Relaxed point defects in HfTaC2 (R-3m)

Each is one defect in a periodic cell, named by the atoms that it adds and removes. Nearby atoms may have rearranged, and its site needn't be the most stable one. Unless it was free, the lattice is the bulk crystal's, which may come from another functional.

Ir in place of one Ta atom (C30Hf15IrTa14), relaxed in r2SCAN:
60
Lattice="-4.8129 8.3361 0 8.0215 -0.9262 -5.2597 -8.0215 -0.9262 -5.2597" pbc="T T T"
C -1.594 -0.927 -9.16
C 1.605 -0.927 -9.155
C -3.207 1.86 -9.156
C 0.005 1.856 -9.152
C -4.808 4.633 -9.17
C -1.601 4.633 -9.156
Ta -3.207 0.003 -7.88
Ta -0.002 -0.003 -7.879
Ta 3.218 0.011 -7.876
Ta -4.802 2.787 -7.897
Ta -1.596 2.781 -7.896
Ta -6.403 5.56 -7.887
Ta -3.214 5.559 -7.889
C -4.81 0.927 -6.624
C -1.598 0.923 -6.62
C 1.608 0.927 -6.623
C -6.41 3.71 -6.621
C -3.211 3.71 -6.616
C 0.002 3.707 -6.615
C -8.016 6.487 -6.62
C -4.809 6.486 -6.606
C -1.601 6.486 -6.621
Hf -6.413 1.855 -5.258
Hf -3.201 1.86 -5.252
Hf 0.008 1.865 -5.277
Hf -8.03 4.628 -5.278
Hf -1.591 4.631 -5.279
Hf 1.622 4.642 -5.279
Hf -4.796 -0.918 -5.238
Hf 4.808 -0.922 -5.238
Hf 3.209 1.845 -5.24
Hf -4.81 4.639 -5.239
Hf -6.404 7.407 -5.239
Hf -3.218 7.403 -5.238
C -3.207 -0.003 -3.896
C 0.002 0.022 -3.891
C 3.215 0.003 -3.901
C -4.81 2.784 -3.89
C -1.6 2.781 -3.885
C 1.609 2.783 -3.893
C -6.43 5.548 -3.888
C -3.188 5.549 -3.89
C 0.006 5.56 -3.895
Ta -1.59 0.9 -2.63
Ta 1.602 0.915 -2.625
Ta -6.408 3.719 -2.632
Ta -3.216 3.736 -2.626
Ta -0.002 3.698 -2.64
Ta -8.003 6.483 -2.625
Ir -4.807 6.487 -2.629
Ta -1.616 6.489 -2.632
C -3.204 1.855 -1.372
C 0.006 1.851 -1.367
C -4.806 4.615 -1.366
C -1.598 4.639 -1.361
C -6.429 7.423 -1.367
C -3.186 7.425 -1.367
Hf 0.005 -0.003 -0.017
Hf -1.604 2.776 -0.005
Hf -3.213 5.565 -0.017

Ir in place of one C atom (C29Hf15IrTa15), relaxed in r2SCAN:
60
Lattice="-4.8129 8.3361 0 8.0215 -0.9262 -5.2597 -8.0215 -0.9262 -5.2597" pbc="T T T"
Hf -4.81 6.486 -10.462
C -1.62 -0.909 -9.163
C 1.631 -0.911 -9.158
C -3.204 1.854 -9.153
C -4.811 4.607 -9.168
Ta 0.004 0.233 -7.974
Ta -6.623 5.438 -7.974
Ta -2.996 5.451 -7.978
Ta -3.188 -0.003 -7.891
Ta 3.194 -0.008 -7.883
Ta -4.808 2.807 -7.889
Ta -1.606 2.778 -7.893
Ta 1.618 2.816 -7.857
Ir -4.811 6.477 -6.716
C -4.805 0.932 -6.625
C -1.603 0.957 -6.62
C 1.619 0.957 -6.616
C -6.426 3.684 -6.637
C -3.194 3.684 -6.631
C 0.013 3.711 -6.617
C -8.042 6.487 -6.635
C -1.577 6.477 -6.625
Hf -4.814 -0.916 -5.29
Hf 4.824 -0.915 -5.288
Hf -6.409 1.844 -5.295
Hf -3.197 1.855 -5.269
Hf 0.004 1.851 -5.262
Hf 3.217 1.872 -5.255
Hf -8.007 4.639 -5.277
Hf -1.61 4.624 -5.267
Hf 1.61 4.615 -5.268
Hf -1.68 -0.868 -5.143
Hf 1.687 -0.866 -5.145
Hf -4.803 4.534 -5.135
C -3.21 0.012 -3.88
C 0.004 0.019 -3.863
C 3.217 0.014 -3.881
C -8.009 2.824 -3.935
C -4.804 2.767 -3.875
C -1.607 2.772 -3.891
C 1.604 2.774 -3.888
C -9.576 5.544 -3.937
C -3.204 5.549 -3.872
C -0.044 5.529 -3.93
C -6.411 5.562 -3.877
Ta -1.582 0.948 -2.608
Ta 1.6 0.946 -2.611
Ta -3.187 3.697 -2.603
Ta -0.015 3.666 -2.638
Ta -7.976 6.477 -2.608
Ta -4.812 6.49 -2.61
Ta -1.644 6.472 -2.609
C 0.001 1.849 -1.353
C -3.208 1.856 -1.358
C -4.807 4.633 -1.35
C -1.611 4.627 -1.361
C -6.408 7.413 -1.35
C -3.209 7.414 -1.353
Hf -1.612 2.785 -0.024
Hf -3.213 5.545 -0.015

Bi in place of one Hf atom (BiC30Hf14Ta15), relaxed in r2SCAN:
60
Lattice="-4.8129 8.3361 0 8.0215 -0.9262 -5.2597 -8.0215 -0.9262 -5.2597" pbc="T T T"
C 0 1.846 -9.151
C -1.614 4.631 -9.16
C -1.649 -0.888 -9.085
C 1.654 -0.896 -9.081
C -3.207 1.852 -9.148
C -4.807 4.572 -9.09
Ta -3.231 0.022 -7.862
Ta 0.006 0.028 -7.855
Ta -4.809 2.747 -7.864
Ta -1.601 2.776 -7.881
Ta -3.191 5.549 -7.852
Ta -0.03 5.534 -7.912
Ta -6.417 5.555 -7.848
C -4.822 0.922 -6.609
C -1.605 0.928 -6.613
C 1.614 0.934 -6.615
C -6.416 3.702 -6.616
C -3.208 3.703 -6.614
C 0.006 3.709 -6.629
C -8.024 6.486 -6.62
C -4.81 6.486 -6.614
C -1.593 6.488 -6.621
Bi -8.017 -0.924 -5.258
Hf -4.793 -0.925 -5.257
Hf -1.601 -0.922 -5.256
Hf 1.609 -0.926 -5.26
Hf 4.801 -0.923 -5.259
Hf -9.633 1.874 -5.26
Hf -6.406 1.874 -5.251
Hf -3.202 1.859 -5.252
Hf 0.004 1.861 -5.263
Hf 3.214 1.86 -5.26
Hf -11.214 4.615 -5.256
Hf -8.019 4.629 -5.256
Hf -4.809 4.627 -5.253
Hf -1.602 4.629 -5.265
Hf 1.601 4.615 -5.266
C -3.212 0 -3.895
C 0.006 0.003 -3.902
C 3.22 0.003 -3.896
C -4.81 2.779 -3.887
C -1.597 2.786 -3.903
C 1.611 2.786 -3.9
C -6.419 5.554 -3.901
C -3.199 5.56 -3.903
C 0.018 5.567 -3.907
Ta -1.613 0.938 -2.665
Ta 1.612 0.933 -2.668
Ta 0.005 3.742 -2.652
Ta -4.812 6.461 -2.661
Ta -1.573 6.466 -2.655
Ta -4.775 0.953 -2.605
Ta -6.413 3.708 -2.629
Ta -3.203 3.712 -2.636
C -3.191 1.857 -1.356
C 0.003 1.916 -1.427
C -4.805 4.642 -1.366
C -1.597 4.636 -1.368
C -6.457 7.384 -1.435
C -3.157 7.377 -1.431

Bi in place of one Ta atom (BiC30Hf15Ta14), relaxed in r2SCAN:
60
Lattice="-4.8129 8.3361 0 8.0215 -0.9262 -5.2597 -8.0215 -0.9262 -5.2597" pbc="T T T"
Hf 0.001 -1.828 -10.5
Hf -3.198 3.693 -10.501
C 1.604 -0.927 -9.151
C -3.214 1.85 -9.152
C -0.008 1.843 -9.162
C -4.814 4.633 -9.162
C -1.612 4.631 -9.161
C -1.606 -0.93 -9.149
Ta -3.201 0.005 -7.878
Ta 0.001 -0.001 -7.89
Ta 3.206 0.005 -7.884
Ta 1.587 2.738 -7.898
Ta -4.813 2.779 -7.889
Ta -1.612 2.774 -7.901
Ta -6.416 5.557 -7.888
Ta -3.21 5.558 -7.891
Ta -0.037 5.558 -7.889
C -4.805 0.935 -6.617
C -1.599 0.929 -6.627
C 1.599 0.92 -6.623
C 3.209 3.597 -6.58
C -6.417 3.705 -6.628
C -3.207 3.708 -6.63
C 0.006 3.708 -6.636
C -8.013 6.484 -6.618
C -4.812 6.482 -6.617
C -1.612 6.482 -6.621
C 1.513 6.541 -6.577
Hf -1.615 -0.914 -5.278
Hf 1.611 -0.923 -5.278
Hf 6.414 1.847 -5.256
Hf -6.417 1.852 -5.26
Hf -3.205 1.858 -5.264
Hf 0.001 1.885 -5.29
Hf -8.051 4.608 -5.29
Hf -4.814 4.606 -5.279
Hf -1.578 4.615 -5.291
Hf -4.783 -0.903 -5.229
Hf 4.786 -0.91 -5.229
Hf 3.208 1.82 -5.229
Hf 1.597 4.628 -5.241
C -3.202 0.008 -3.892
C 3.203 -0.003 -3.883
C 0 0.108 -3.939
C -4.812 2.775 -3.898
C -1.596 2.784 -3.906
C 1.609 2.785 -3.897
C -6.508 5.502 -3.948
C -3.118 5.5 -3.942
C 0.008 5.559 -3.898
Ta -1.628 0.963 -2.63
Ta 1.622 0.967 -2.622
Ta -3.185 3.668 -2.63
Ta 0.002 3.7 -2.635
Bi -4.813 6.484 -2.63
Ta -1.567 6.483 -2.63
C -3.217 1.847 -1.354
C 0 1.856 -1.362
C -1.611 4.623 -1.368
C -3.118 7.465 -1.311

Bi in place of one C atom (BiC29Hf15Ta15), relaxed in r2SCAN:
60
Lattice="-4.8129 8.3361 0 8.0215 -0.9262 -5.2597 -8.0215 -0.9262 -5.2597" pbc="T T T"
Hf -4.812 6.482 -10.475
C -1.617 -0.91 -9.161
C 1.621 -0.915 -9.16
C -3.205 1.853 -9.16
C -4.814 4.603 -9.168
Ta -0.013 0.332 -8.01
Ta -6.684 5.384 -8.032
Ta -2.933 5.381 -8.015
Ta -3.201 0.001 -7.904
Ta 3.195 -0.008 -7.882
Ta -4.812 2.783 -7.912
Ta -1.602 2.78 -7.903
Ta 1.614 2.824 -7.85
Ta 0.044 5.543 -7.859
C -6.418 3.687 -6.652
Bi -4.812 6.486 -6.684
C -4.81 0.929 -6.621
C -1.6 0.95 -6.614
C 1.599 0.952 -6.609
C -3.213 3.683 -6.633
C 0.005 3.707 -6.62
C -8.03 6.491 -6.649
C -1.597 6.465 -6.619
Hf -4.821 -0.926 -5.293
Hf 4.819 -0.921 -5.295
Hf -6.421 1.845 -5.301
Hf -3.204 1.854 -5.276
Hf 0.001 1.863 -5.252
Hf 3.214 1.873 -5.263
Hf -8.006 4.64 -5.287
Hf -1.617 4.61 -5.267
Hf 1.602 4.608 -5.276
Hf -1.751 -0.827 -5.074
Hf 1.753 -0.827 -5.075
Hf -4.805 4.457 -5.071
C -8.003 2.86 -3.991
C -9.544 5.531 -3.991
C -0.084 5.511 -3.971
C -0.001 0.014 -3.865
C 3.26 0.036 -3.851
C -1.621 2.762 -3.892
C 1.603 2.77 -3.892
C -3.214 5.55 -3.88
C -6.408 5.567 -3.884
C -3.262 0.031 -3.847
C -4.812 2.717 -3.848
Ta -0.025 3.659 -2.65
Ta -1.588 0.955 -2.604
Ta 1.598 0.953 -2.61
Ta -3.19 3.694 -2.6
Ta -4.819 6.486 -2.596
Ta -1.65 6.456 -2.606
C -0.001 1.846 -1.351
C -3.209 1.852 -1.352
C -4.808 4.633 -1.351
C -1.611 4.624 -1.371
C -3.212 7.415 -1.352
C -6.411 7.414 -1.348
Hf -1.616 2.79 -0.036
Hf -3.214 5.537 -0.026

Nb in place of one Hf atom (C30Hf14NbTa15), relaxed in r2SCAN:
60
Lattice="-4.8129 8.3361 0 8.0215 -0.9262 -5.2597 -8.0215 -0.9262 -5.2597" pbc="T T T"
Hf -1.597 0.916 -10.516
C -1.598 -0.931 -9.164
C 1.597 -0.93 -9.164
C 0 1.85 -9.157
C -3.205 1.855 -9.156
C -4.812 4.639 -9.162
C -1.601 4.636 -9.152
Ta -3.202 -0.011 -7.895
Ta -0.001 -0.009 -7.896
Ta -4.816 2.792 -7.896
Ta -1.609 2.774 -7.891
Ta -6.409 5.562 -7.904
Ta -3.217 5.563 -7.902
C -4.811 0.927 -6.631
C -1.602 0.928 -6.626
C 1.603 0.928 -6.625
C -6.416 3.705 -6.624
C -3.207 3.706 -6.625
C 0.001 3.704 -6.624
C -8.022 6.485 -6.622
C -4.812 6.484 -6.63
C -1.605 6.484 -6.622
Hf -1.605 -0.927 -5.26
Hf 1.605 -0.926 -5.259
Hf 4.822 -0.925 -5.26
Hf -6.423 1.845 -5.257
Hf -3.21 1.851 -5.258
Hf -0.001 1.851 -5.257
Hf 3.21 1.853 -5.255
Hf -8.023 4.631 -5.264
Hf -4.812 4.633 -5.263
Hf -1.603 4.633 -5.261
Hf 1.61 4.639 -5.263
Hf -9.635 7.409 -5.259
C -3.208 0 -3.897
C 0 -0.001 -3.89
C 3.209 -0.001 -3.897
C -4.814 2.779 -3.896
C -1.606 2.778 -3.895
C 1.603 2.779 -3.896
C -6.416 5.556 -3.894
C -3.211 5.556 -3.894
C -0.002 5.556 -3.888
Ta -4.818 0.92 -2.636
Ta -1.596 0.921 -2.618
Ta 1.596 0.921 -2.615
Ta -6.417 3.705 -2.63
Ta -3.204 3.709 -2.628
Ta 0.003 3.692 -2.623
Ta -8.016 6.49 -2.624
Ta -4.812 6.493 -2.624
Ta -1.611 6.495 -2.624
C -3.212 1.848 -1.368
C -0.001 1.845 -1.358
C -4.813 4.634 -1.362
C -1.608 4.629 -1.364
C -6.41 7.414 -1.355
C -3.215 7.415 -1.356
Nb 0 0 0
Hf -3.215 5.567 -0.003

Nb in place of one Ta atom (C30Hf15NbTa14), relaxed in r2SCAN:
60
Lattice="-4.8129 8.3361 0 8.0215 -0.9262 -5.2597 -8.0215 -0.9262 -5.2597" pbc="T T T"
C -1.604 -0.925 -9.153
C 1.604 -0.925 -9.154
C -3.208 1.852 -9.152
C -0.002 1.85 -9.155
C -4.813 4.631 -9.153
C -1.606 4.63 -9.153
Ta -3.21 -0.002 -7.886
Ta 0 -0.001 -7.888
Ta 3.21 0 -7.884
Ta -4.813 2.78 -7.891
Ta -1.603 2.781 -7.893
Ta -6.42 5.556 -7.89
Ta -3.205 5.559 -7.889
C -4.811 0.928 -6.624
C -1.605 0.927 -6.627
C 1.604 0.925 -6.627
C -6.417 3.704 -6.625
C -3.209 3.704 -6.626
C 0.001 3.705 -6.626
C -8.02 6.485 -6.626
C -4.813 6.484 -6.626
C -1.606 6.485 -6.626
Hf -4.811 -0.927 -5.258
Hf -6.417 1.852 -5.26
Hf -3.206 1.854 -5.258
Hf 0.002 1.853 -5.261
Hf 3.207 1.852 -5.258
Hf -8.023 4.631 -5.262
Hf -4.812 4.635 -5.258
Hf -1.602 4.633 -5.262
Hf 1.607 4.633 -5.265
Hf -6.413 7.409 -5.255
Hf -3.211 7.408 -5.254
Hf -0.002 7.408 -5.258
C -3.208 0 -3.895
C 0 0.014 -3.904
C 3.208 0 -3.893
C -4.813 2.779 -3.896
C -1.604 2.779 -3.894
C 1.604 2.78 -3.892
C -6.43 5.549 -3.904
C -3.197 5.55 -3.904
C 0.001 5.556 -3.893
Ta -1.599 0.921 -2.628
Ta 1.599 0.919 -2.628
Ta -6.412 3.712 -2.632
Ta -3.214 3.71 -2.632
Ta -0.002 3.705 -2.635
Ta -8.011 6.486 -2.63
Nb -4.813 6.484 -2.63
Ta -1.615 6.481 -2.63
C -3.209 1.852 -1.365
C 0 1.852 -1.364
C -4.813 4.617 -1.356
C -1.605 4.631 -1.365
C -6.429 7.418 -1.356
C -3.196 7.418 -1.355
Hf -1.607 2.777 -0.002
Hf -3.212 5.558 -0.005
Hf -4.814 8.333 -0.002

Nb in place of one C atom (C29Hf15NbTa15), relaxed in r2SCAN:
60
Lattice="-4.8129 8.3361 0 8.0215 -0.9262 -5.2597 -8.0215 -0.9262 -5.2597" pbc="T T T"
Hf -4.83 6.471 -10.5
C -1.663 -0.913 -9.209
C -3.231 1.84 -9.181
C -4.831 4.572 -9.209
C 1.529 -0.964 -9.068
Ta -0.267 0.269 -8.14
Ta -3.105 5.192 -8.117
Ta -3.241 0.025 -7.879
Ta 3.216 0.004 -7.882
Ta -4.834 2.74 -7.891
Ta -1.612 2.772 -7.905
Ta 1.593 2.788 -7.88
Ta -6.419 5.533 -7.891
Ta -0.01 5.547 -7.879
Nb -4.004 6.97 -6.82
C -4.821 0.927 -6.584
C -1.629 0.95 -6.613
C 1.558 0.858 -6.614
C -6.396 3.707 -6.632
C -3.213 3.661 -6.619
C -0.017 3.693 -6.626
C -7.997 6.502 -6.613
C -1.698 6.471 -6.623
Hf -0.002 1.83 -5.261
Hf -6.425 1.864 -5.262
Hf -3.216 1.85 -5.267
Hf 3.202 1.86 -5.254
Hf -7.978 4.649 -5.28
Hf -1.622 4.634 -5.265
Hf -9.629 7.402 -5.26
Hf 0.008 7.404 -5.254
Hf -1.644 -0.904 -5.206
Hf -4.808 4.593 -5.216
Hf 1.582 4.609 -5.249
Hf 1.756 -0.841 -4.797
C -8.033 2.877 -3.995
C -9.546 5.498 -3.991
C -3.213 -0.015 -3.89
C -4.827 2.782 -3.898
C -1.612 2.771 -3.895
C 1.585 2.766 -3.892
C -6.409 5.564 -3.879
C 0.009 5.556 -3.878
C -0.018 0.018 -3.813
C 3.285 0.046 -3.787
C -3.198 5.53 -3.826
Ta -1.61 0.925 -2.63
Ta -3.221 3.694 -2.646
Ta 0.004 3.705 -2.64
Ta -1.546 6.438 -2.554
Ta -4.856 6.469 -2.572
Ta 1.584 0.994 -2.539
C -3.243 1.836 -1.36
C -0.019 1.854 -1.354
C -4.841 4.604 -1.367
C -1.594 4.627 -1.377
C -6.444 7.402 -1.35
C -3.217 7.405 -1.341
Hf -1.653 2.794 -0.103
Hf -3.223 5.502 -0.076

Ca in place of one Hf atom (C30CaHf14Ta15), relaxed in r2SCAN:
60
Lattice="-4.8129 8.3361 0 8.0215 -0.9262 -5.2597 -8.0215 -0.9262 -5.2597" pbc="T T T"
Hf -1.6 0.922 -10.517
C -3.209 1.852 -9.151
C -1.612 4.624 -9.159
C -1.649 -0.895 -9.099
C 1.649 -0.898 -9.095
C -0.001 1.853 -9.15
C -4.81 4.575 -9.1
Ta -3.229 0.002 -7.869
Ta -0.004 -0.011 -7.893
Ta 3.229 0.01 -7.87
Ta -4.822 2.758 -7.874
Ta -1.615 2.77 -7.891
Ta -6.405 5.564 -7.898
Ta -3.224 5.56 -7.898
C -4.821 0.923 -6.608
C -1.606 0.929 -6.617
C 1.609 0.932 -6.62
C -6.418 3.702 -6.619
C -3.208 3.702 -6.617
C 0.001 3.704 -6.63
C -8.025 6.484 -6.621
C -4.812 6.484 -6.616
C -1.6 6.485 -6.624
Hf -1.607 -0.927 -5.26
Hf 1.607 -0.926 -5.26
Hf 4.829 -0.922 -5.261
Hf -6.426 1.845 -5.25
Hf 0.002 1.856 -5.257
Hf -8.028 4.626 -5.27
Hf -4.815 4.628 -5.263
Hf -1.601 4.633 -5.271
Hf 1.613 4.639 -5.269
Hf -9.642 7.405 -5.258
Hf -3.212 1.851 -5.248
Hf 3.215 1.858 -5.249
C -3.213 -0.001 -3.895
C 0 0 -3.903
C 3.212 0 -3.898
C -4.814 2.78 -3.89
C -1.605 2.782 -3.902
C 1.605 2.781 -3.9
C -6.422 5.552 -3.9
C -3.207 5.555 -3.902
C 0.008 5.561 -3.911
Ta -1.584 6.482 -2.65
Ta -1.588 0.924 -2.622
Ta 1.592 0.92 -2.621
Ta -6.417 3.705 -2.63
Ta -3.198 3.714 -2.628
Ta 0.01 3.725 -2.645
Ta -8.042 6.474 -2.649
Ta -4.809 6.494 -2.626
C -3.201 1.86 -1.36
C -0.003 1.909 -1.419
C -4.812 4.631 -1.37
C -1.604 4.631 -1.369
C -6.461 7.382 -1.424
C -3.164 7.378 -1.42
Ca 0 0 0
Hf -3.213 5.561 -0.003

Ca in place of one Ta atom (C30CaHf15Ta14), relaxed in r2SCAN:
60
Lattice="-4.8129 8.3361 0 8.0215 -0.9262 -5.2597 -8.0215 -0.9262 -5.2597" pbc="T T T"
C 1.604 -0.924 -9.15
C -0.009 1.844 -9.159
C -4.812 4.632 -9.151
C -1.611 4.629 -9.155
C -1.606 -0.926 -9.147
C -3.211 1.85 -9.147
Ta -3.215 -0.005 -7.873
Ta 0.002 -0.005 -7.884
Ta 3.218 0.01 -7.871
Ta -4.815 2.784 -7.895
Ta -1.598 2.784 -7.906
Ta -6.418 5.553 -7.89
Ta -3.208 5.562 -7.889
C -4.804 0.935 -6.62
C -1.602 0.929 -6.632
C 1.601 0.92 -6.628
C 3.211 3.604 -6.577
C -6.417 3.703 -6.629
C -3.207 3.705 -6.632
C 0.003 3.706 -6.641
C -8.014 6.486 -6.624
C -4.814 6.483 -6.628
C -1.611 6.484 -6.627
C 1.521 6.537 -6.575
Hf 6.406 1.842 -5.267
Hf -6.417 1.852 -5.26
Hf -3.197 1.863 -5.253
Hf 0.009 1.879 -5.287
Hf -8.048 4.617 -5.292
Hf -4.81 4.631 -5.257
Hf -1.579 4.626 -5.29
Hf 1.612 4.636 -5.272
Hf -4.786 -0.912 -5.227
Hf -1.595 -0.922 -5.25
Hf 4.787 -0.921 -5.229
Hf 3.199 1.826 -5.232
Hf -3.216 7.405 -5.247
C -3.204 0.012 -3.892
C 3.206 -0.001 -3.879
C -0.002 0.101 -3.942
C -4.814 2.77 -3.901
C -1.597 2.783 -3.899
C 1.608 2.785 -3.891
C -6.503 5.505 -3.947
C -3.125 5.504 -3.944
C 0.007 5.557 -3.893
Ta -1.595 0.913 -2.626
Ta 1.589 0.913 -2.618
Ta -6.402 3.718 -2.642
Ta -3.218 3.718 -2.633
Ta -0.01 3.695 -2.648
Ta -7.994 6.491 -2.631
Ca -4.813 6.484 -2.63
Ta -1.631 6.476 -2.629
C -3.216 1.848 -1.361
C 0.001 1.861 -1.358
C -1.609 4.619 -1.367
C -3.123 7.462 -1.313
Hf -0.002 0.001 -0.003
Hf -3.218 5.553 -0.01

Ca in place of one C atom (C29CaHf15Ta15), relaxed in r2SCAN:
60
Lattice="-4.8129 8.3361 0 8.0215 -0.9262 -5.2597 -8.0215 -0.9262 -5.2597" pbc="T T T"
Hf -3.211 3.696 -10.513
Hf -4.806 6.488 -10.451
C -1.577 4.63 -9.157
C -1.56 -0.941 -9.101
C 1.606 -0.912 -9.122
C -3.189 1.844 -9.149
C -4.824 4.625 -9.121
Ta 0.155 0.398 -8.094
Ta -6.687 5.238 -8.092
Ta -3.192 -0.026 -7.888
Ta -4.803 2.766 -7.892
Ta -1.618 2.786 -7.881
Ta -3.013 5.452 -7.935
Ta 0.015 5.539 -7.835
Ca -5.341 6.787 -6.932
C -4.779 0.911 -6.625
C -1.539 0.869 -6.631
C 1.63 0.947 -6.612
C -6.413 3.689 -6.637
C -3.205 3.681 -6.627
C 0.011 3.696 -6.615
C -7.939 6.482 -6.636
C -1.6 6.483 -6.607
Hf -4.824 -0.919 -5.269
Hf 4.817 -0.93 -5.303
Hf 0.015 1.818 -5.27
Hf -6.375 1.855 -5.34
Hf -3.19 1.858 -5.264
Hf 3.224 1.854 -5.253
Hf -1.606 4.603 -5.267
Hf 1.619 4.581 -5.298
Hf -7.994 4.668 -5.279
Hf 1.716 -0.899 -5.151
Hf -4.758 4.538 -5.15
Hf -1.759 -0.825 -4.939
C -7.981 2.897 -3.986
C -0.089 5.471 -3.978
C 0.017 -0.001 -3.863
C 3.229 -0.011 -3.888
C 1.613 2.748 -3.896
C -4.777 2.792 -3.899
C -1.601 2.753 -3.893
C -6.387 5.569 -3.879
C -3.2 5.551 -3.876
C -3.251 0.034 -3.823
Ta -4.792 0.941 -2.624
Ta 1.603 0.921 -2.62
Ta -1.567 0.96 -2.578
Ta -0.02 3.617 -2.637
Ta -3.182 3.712 -2.594
Ta -6.356 3.795 -2.609
Ta -4.798 6.495 -2.592
Ta -1.652 6.457 -2.606
C -1.599 4.625 -1.355
C 0.011 1.843 -1.34
C -3.193 1.857 -1.334
C -4.787 4.634 -1.346
C -6.395 7.409 -1.335
C -3.193 7.408 -1.342
Hf -1.61 2.797 -0.034
